Relaxed structures: R3m InSe(0001) on Pm-3m BaSnO3(100)

6 cells of InSe(0001) on 5 of BaSnO3(100), with [1-210] along [010]; the film is strained by +2.5% and −1.4% in the plane and −0.3% along its normal. The learned potential PET-MAD placed the film on the substrate, for up to three pairs of terminations. DFT then relaxed up to 6 Å on each side of the interface, with the rest of the substrate held and the rest of the film rigid, and the same atoms of each slab alone.

The interface (25 Ba, 36 In, 75 O, 36 Se and 25 Sn atoms), relaxed in r2SCAN+rVV10:
197
Lattice="4.1233 0 0 0 20.6164 0 0 0 57.6" pbc="T T F"
O 2.059 2.06 6.961
O 2.059 6.183 6.961
O 2.059 10.307 6.961
O 2.059 14.43 6.961
O 2.059 18.553 6.961
Ba 0.001 -0.001 7.085
Ba 0.001 4.122 7.085
Ba 0.001 8.245 7.085
Ba 0.001 12.369 7.085
Ba 0.001 16.492 7.085
O 2.062 -0.002 9.022
O 0 2.06 9.021
Sn 2.061 2.059 9
O 2.062 4.122 9.022
O 0 6.183 9.021
Sn 2.061 6.183 9
O 2.062 8.245 9.022
O 0 10.307 9.021
Sn 2.061 10.306 9
O 2.062 12.368 9.022
O 0 14.43 9.021
Sn 2.061 14.429 9
O 2.062 16.491 9.022
O 0 18.553 9.021
Sn 2.061 18.552 9
O 2.061 2.062 11.071
Ba 4.121 4.12 11.1
O 2.061 6.185 11.071
Ba 4.121 8.244 11.1
O 2.061 10.309 11.071
Ba 4.121 12.367 11.1
O 2.061 14.432 11.071
Ba 4.121 16.49 11.1
O 2.061 18.555 11.071
Ba 4.121 20.614 11.1
O 2.062 0 13.134
O 0 2.062 13.134
Sn 2.062 2.062 13.134
O 2.062 4.123 13.134
O 0 6.185 13.134
Sn 2.062 6.185 13.134
O 2.062 8.246 13.134
O 0 10.308 13.134
Sn 2.062 10.308 13.134
O 2.062 12.37 13.134
O 0 14.431 13.134
Sn 2.062 14.431 13.134
O 2.062 16.493 13.134
O 0 18.555 13.134
Sn 2.062 18.555 13.134
Ba 0 0 15.196
O 2.062 2.062 15.196
Ba 0 4.123 15.196
O 2.062 6.185 15.196
Ba 0 8.246 15.196
O 2.062 10.308 15.196
Ba 0 12.37 15.196
O 2.062 14.431 15.196
Ba 0 16.493 15.196
O 2.062 18.555 15.196
O 2.062 0 17.257
O 0 2.062 17.257
Sn 2.062 2.062 17.257
O 2.062 4.123 17.257
O 0 6.185 17.257
Sn 2.062 6.185 17.257
O 2.062 8.246 17.257
O 0 10.308 17.257
Sn 2.062 10.308 17.257
O 2.062 12.37 17.257
O 0 14.431 17.257
Sn 2.062 14.431 17.257
O 2.062 16.493 17.257
O 0 18.555 17.257
Sn 2.062 18.555 17.257
Ba 0 0 19.319
O 2.062 2.062 19.319
Ba 0 4.123 19.319
O 2.062 6.185 19.319
Ba 0 8.246 19.319
O 2.062 10.308 19.319
Ba 0 12.37 19.319
O 2.062 14.431 19.319
Ba 0 16.493 19.319
O 2.062 18.555 19.319
O 2.062 0.008 21.38
O 0.001 2.069 21.394
Sn 2.062 2.063 21.383
O 2.063 4.119 21.378
O 0 6.183 21.377
Sn 2.062 6.179 21.37
O 2.062 8.247 21.387
O 0 10.31 21.375
Sn 2.062 10.315 21.37
O 2.062 12.376 21.377
O 0.001 14.426 21.394
Sn 2.062 14.431 21.383
O 2.062 16.486 21.379
O 0 18.555 21.359
Sn 2.062 18.555 21.363
O 2.062 6.144 23.427
O 2.062 10.353 23.423
O 2.061 18.552 23.398
Ba 0.001 0.009 23.474
O 2.063 2.074 23.466
Ba 0.001 4.107 23.496
Ba 0 8.248 23.454
Ba 0.001 12.389 23.495
O 2.063 14.422 23.466
Ba 0.001 16.483 23.475
Sn 2.062 6.189 25.437
O 2.062 8.249 25.355
Sn 2.062 10.309 25.433
Sn 2.061 18.554 25.404
O 4.123 18.557 25.363
O 0.002 2.059 25.522
Sn 2.064 2.051 25.504
O 2.064 4.133 25.532
O 0.001 6.219 25.486
O 0.001 10.273 25.473
O 2.064 12.36 25.536
O 0.002 14.436 25.517
Sn 2.064 14.441 25.505
O 2.062 16.515 25.482
O 2.062 20.595 25.47
Se 2.093 1.378 28.526
Se 0.032 4.78 28.476
Se 2.096 8.184 28.544
Se 0.033 11.613 28.495
Se 2.093 15.001 28.506
Se 0.036 18.506 28.516
In 0.033 16.163 29.724
In 0.032 2.508 29.764
In 2.094 5.846 29.776
In 0.034 9.303 29.773
In 2.094 12.668 29.772
In 2.097 19.636 29.762
In 0.032 9.302 32.55
In 0.032 16.166 32.539
In 0.032 2.438 32.551
In 2.094 5.87 32.554
In 2.094 12.732 32.553
In 2.094 19.625 32.556
Se 2.094 1.321 33.802
Se 0.032 4.757 33.802
Se 2.094 8.193 33.802
Se 0.032 11.629 33.802
Se 2.094 15.065 33.802
Se 0.032 18.501 33.802
Se 0.032 0.191 36.909
Se 2.093 3.627 36.909
Se 0.032 7.063 36.909
Se 2.093 10.499 36.909
Se 0.032 13.935 36.909
Se 2.093 17.371 36.909
In 2.093 1.303 38.165
In 0.031 4.739 38.165
In 2.093 8.175 38.165
In 0.031 11.611 38.165
In 2.093 15.047 38.165
In 0.031 18.483 38.165
In 2.094 1.288 40.956
In 0.033 4.725 40.956
In 2.094 8.161 40.956
In 0.033 11.597 40.956
In 2.094 15.033 40.956
In 0.033 18.469 40.956
Se 0.032 0.176 42.212
Se 2.094 3.612 42.212
Se 0.032 7.048 42.212
Se 2.094 10.484 42.212
Se 0.032 13.92 42.212
Se 2.094 17.356 42.212
Se 0.032 2.482 45.318
Se 2.093 5.918 45.318
Se 0.032 9.354 45.318
Se 2.093 12.79 45.318
Se 0.032 16.226 45.318
Se 2.093 19.662 45.318
In 0.031 0.158 46.574
In 2.093 3.594 46.574
In 0.031 7.03 46.574
In 2.093 10.466 46.574
In 0.031 13.902 46.574
In 2.093 17.338 46.574
In 0.039 0.155 49.366
In 2.101 3.591 49.366
In 0.039 7.027 49.366
In 2.101 10.463 49.366
In 0.039 13.899 49.366
In 2.101 17.335 49.366
Se 0.039 2.479 50.625
Se 2.1 5.915 50.625
Se 0.039 9.351 50.625
Se 2.1 12.787 50.625
Se 0.039 16.224 50.625
Se 2.1 19.66 50.625

The strained slab of R3m InSe(0001) alone (36 In and 36 Se atoms), relaxed in r2SCAN+rVV10:
72
Lattice="4.1233 0 0 0 20.6164 0 0 0 35.84" pbc="T T F"
Se 2.099 1.317 6.855
Se 0.039 4.754 6.857
Se 2.098 8.19 6.856
Se 0.038 11.627 6.857
Se 2.1 15.063 6.856
Se 0.038 18.498 6.855
In 0.037 2.43 8.114
In 2.099 5.866 8.115
In 0.037 9.303 8.115
In 2.1 12.739 8.114
In 0.04 16.175 8.115
In 2.1 19.61 8.115
In 0.029 2.434 10.907
In 2.09 5.87 10.908
In 0.029 9.306 10.909
In 2.09 12.743 10.908
In 0.028 16.179 10.908
In 2.091 19.614 10.908
Se 2.09 1.322 12.162
Se 0.029 4.758 12.162
Se 2.09 8.194 12.162
Se 0.029 11.63 12.162
Se 2.09 15.066 12.162
Se 0.029 18.502 12.162
Se 0.028 0.192 15.269
Se 2.09 3.628 15.269
Se 0.028 7.064 15.269
Se 2.09 10.5 15.269
Se 0.028 13.936 15.269
Se 2.09 17.372 15.269
In 2.09 1.304 16.524
In 0.028 4.74 16.524
In 2.09 8.176 16.524
In 0.028 11.612 16.524
In 2.09 15.048 16.524
In 0.028 18.484 16.524
In 2.091 1.289 19.316
In 0.029 4.726 19.316
In 2.091 8.162 19.316
In 0.029 11.598 19.316
In 2.091 15.034 19.316
In 0.029 18.47 19.316
Se 0.029 0.177 20.571
Se 2.09 3.613 20.571
Se 0.029 7.049 20.571
Se 2.09 10.485 20.571
Se 0.029 13.921 20.571
Se 2.09 17.357 20.571
Se 0.028 2.482 23.678
Se 2.09 5.918 23.678
Se 0.028 9.354 23.678
Se 2.09 12.79 23.678
Se 0.028 16.227 23.678
Se 2.09 19.663 23.678
In 0.028 0.159 24.933
In 2.09 3.595 24.933
In 0.028 7.031 24.933
In 2.09 10.467 24.933
In 0.028 13.903 24.933
In 2.09 17.339 24.933
In 0.036 0.156 27.726
In 2.098 3.592 27.726
In 0.036 7.028 27.726
In 2.098 10.464 27.726
In 0.036 13.9 27.726
In 2.098 17.336 27.726
Se 0.036 2.48 28.985
Se 2.097 5.916 28.985
Se 0.036 9.352 28.985
Se 2.097 12.788 28.985
Se 0.036 16.224 28.985
Se 2.097 19.66 28.985

The interface (25 Ba, 36 In, 75 O, 36 Se and 25 Sn atoms), relaxed in r2SCAN+rVV10:
197
Lattice="4.1233 0 0 0 20.6164 0 0 0 57.6" pbc="T T F"
O 2.064 -0.002 6.875
Sn 2.06 2.06 6.894
O 4.122 2.059 6.875
O 2.064 4.122 6.875
Sn 2.06 6.184 6.894
O 4.122 6.182 6.875
O 2.064 8.245 6.875
Sn 2.06 10.307 6.894
O 4.122 10.306 6.875
O 2.064 12.368 6.875
Sn 2.06 14.43 6.894
O 4.122 14.429 6.875
O 2.064 16.491 6.875
Sn 2.06 18.553 6.894
O 4.122 18.552 6.875
O 2.062 2.061 8.92
Ba 4.122 4.12 8.866
O 2.062 6.184 8.92
Ba 4.122 8.243 8.866
O 2.062 10.307 8.92
Ba 4.122 12.366 8.866
O 2.062 14.43 8.92
Ba 4.122 16.49 8.866
O 2.062 18.554 8.92
Ba 4.122 20.613 8.866
O 2.064 -0.002 10.977
O 0.001 2.061 10.976
Sn 2.062 2.06 10.982
O 2.064 4.122 10.977
O 0.001 6.184 10.976
Sn 2.062 6.183 10.982
O 2.064 8.245 10.977
O 0.001 10.308 10.976
Sn 2.062 10.306 10.982
O 2.064 12.368 10.977
O 0.001 14.431 10.976
Sn 2.062 14.43 10.982
O 2.064 16.491 10.977
O 0.001 18.554 10.976
Sn 2.062 18.553 10.982
Ba 0 0 13.036
O 2.062 2.062 13.036
Ba 0 4.123 13.036
O 2.062 6.185 13.036
Ba 0 8.246 13.036
O 2.062 10.308 13.036
Ba 0 12.37 13.036
O 2.062 14.431 13.036
Ba 0 16.493 13.036
O 2.062 18.555 13.036
O 2.062 0 15.098
O 0 2.062 15.098
Sn 2.062 2.062 15.098
O 2.062 4.123 15.098
O 0 6.185 15.098
Sn 2.062 6.185 15.098
O 2.062 8.246 15.098
O 0 10.308 15.098
Sn 2.062 10.308 15.098
O 2.062 12.37 15.098
O 0 14.431 15.098
Sn 2.062 14.431 15.098
O 2.062 16.493 15.098
O 0 18.555 15.098
Sn 2.062 18.555 15.098
Ba 0 0 17.16
O 2.062 2.062 17.16
Ba 0 4.123 17.16
O 2.062 6.185 17.16
Ba 0 8.246 17.16
O 2.062 10.308 17.16
Ba 0 12.37 17.16
O 2.062 14.431 17.16
Ba 0 16.493 17.16
O 2.062 18.555 17.16
O 2.062 0 19.221
O 0 2.062 19.221
Sn 2.062 2.062 19.221
O 2.062 4.123 19.221
O 0 6.185 19.221
Sn 2.062 6.185 19.221
O 2.062 8.246 19.221
O 0 10.308 19.221
Sn 2.062 10.308 19.221
O 2.062 12.37 19.221
O 0 14.431 19.221
Sn 2.062 14.431 19.221
O 2.062 16.493 19.221
O 0 18.555 19.221
Sn 2.062 18.555 19.221
Ba 4.122 0 21.259
O 2.061 2.066 21.279
Ba 0 4.124 21.262
O 2.064 6.188 21.281
Ba 4.122 8.246 21.262
O 2.058 10.309 21.28
Ba 4.122 12.371 21.262
O 2.064 14.429 21.281
Ba 0 16.493 21.262
O 2.061 18.551 21.279
O 2.057 0 23.314
O 4.122 2.068 23.323
O 2.066 4.125 23.33
O 0.004 6.189 23.331
O 2.059 8.248 23.333
O 4.116 10.309 23.329
O 2.059 12.37 23.333
O 0.004 14.428 23.332
O 2.065 16.491 23.329
O 4.121 18.549 23.323
Sn 2.06 2.064 23.356
Sn 2.065 6.185 23.36
Sn 2.055 10.309 23.356
Sn 2.065 14.432 23.36
Sn 2.06 18.553 23.356
Ba 4.11 -0.001 25.246
Ba 0.011 4.125 25.272
Ba 4.118 8.245 25.271
Ba 4.116 12.371 25.27
Ba 0.011 16.489 25.273
O 2.058 2.058 25.392
O 2.074 6.185 25.398
O 2.04 10.31 25.395
O 2.075 14.435 25.399
O 2.055 18.558 25.393
Se 2.806 10.309 28.514
Se 0.758 0 28.635
Se 2.778 3.451 28.572
Se 0.742 6.881 28.567
Se 0.741 13.734 28.563
Se 2.779 17.17 28.565
In 2.821 1.146 29.848
In 0.711 4.571 29.842
In 2.812 8.008 29.825
In 0.735 11.391 29.82
In 2.807 14.836 29.82
In 0.716 18.266 29.838
In 2.797 1.117 32.629
In 0.738 4.556 32.626
In 2.795 7.99 32.614
In 0.74 11.418 32.612
In 2.796 14.85 32.613
In 0.737 18.287 32.625
Se 0.736 0.002 33.871
Se 2.798 3.438 33.871
Se 0.736 6.874 33.871
Se 2.798 10.31 33.871
Se 0.736 13.746 33.871
Se 2.798 17.182 33.871
Se 0.736 2.307 36.978
Se 2.797 5.743 36.978
Se 0.736 9.179 36.978
Se 2.797 12.615 36.978
Se 0.736 16.052 36.978
Se 2.797 19.488 36.978
In 2.797 3.42 38.233
In 0.736 6.856 38.233
In 2.797 10.292 38.233
In 0.736 13.728 38.233
In 2.797 17.164 38.233
In 0.736 20.6 38.233
In 2.799 3.405 41.025
In 0.737 6.841 41.025
In 2.799 10.277 41.025
In 0.737 13.713 41.025
In 2.799 17.149 41.025
In 0.737 20.585 41.025
Se 0.736 2.292 42.28
Se 2.798 5.728 42.28
Se 0.736 9.165 42.28
Se 2.798 12.601 42.28
Se 0.736 16.037 42.28
Se 2.798 19.473 42.28
Se 2.797 1.162 45.387
Se 0.736 4.598 45.387
Se 2.797 8.034 45.387
Se 0.736 11.47 45.387
Se 2.797 14.906 45.387
Se 0.736 18.342 45.387
In 0.736 2.274 46.642
In 2.797 5.71 46.642
In 0.736 9.146 46.642
In 2.797 12.582 46.642
In 0.736 16.018 46.642
In 2.797 19.454 46.642
In 0.744 2.272 49.435
In 2.805 5.708 49.435
In 0.744 9.144 49.435
In 2.805 12.58 49.435
In 0.744 16.016 49.435
In 2.805 19.452 49.435
Se 2.805 1.16 50.694
Se 0.743 4.596 50.694
Se 2.805 8.032 50.694
Se 0.743 11.468 50.694
Se 2.805 14.904 50.694
Se 0.743 18.34 50.694
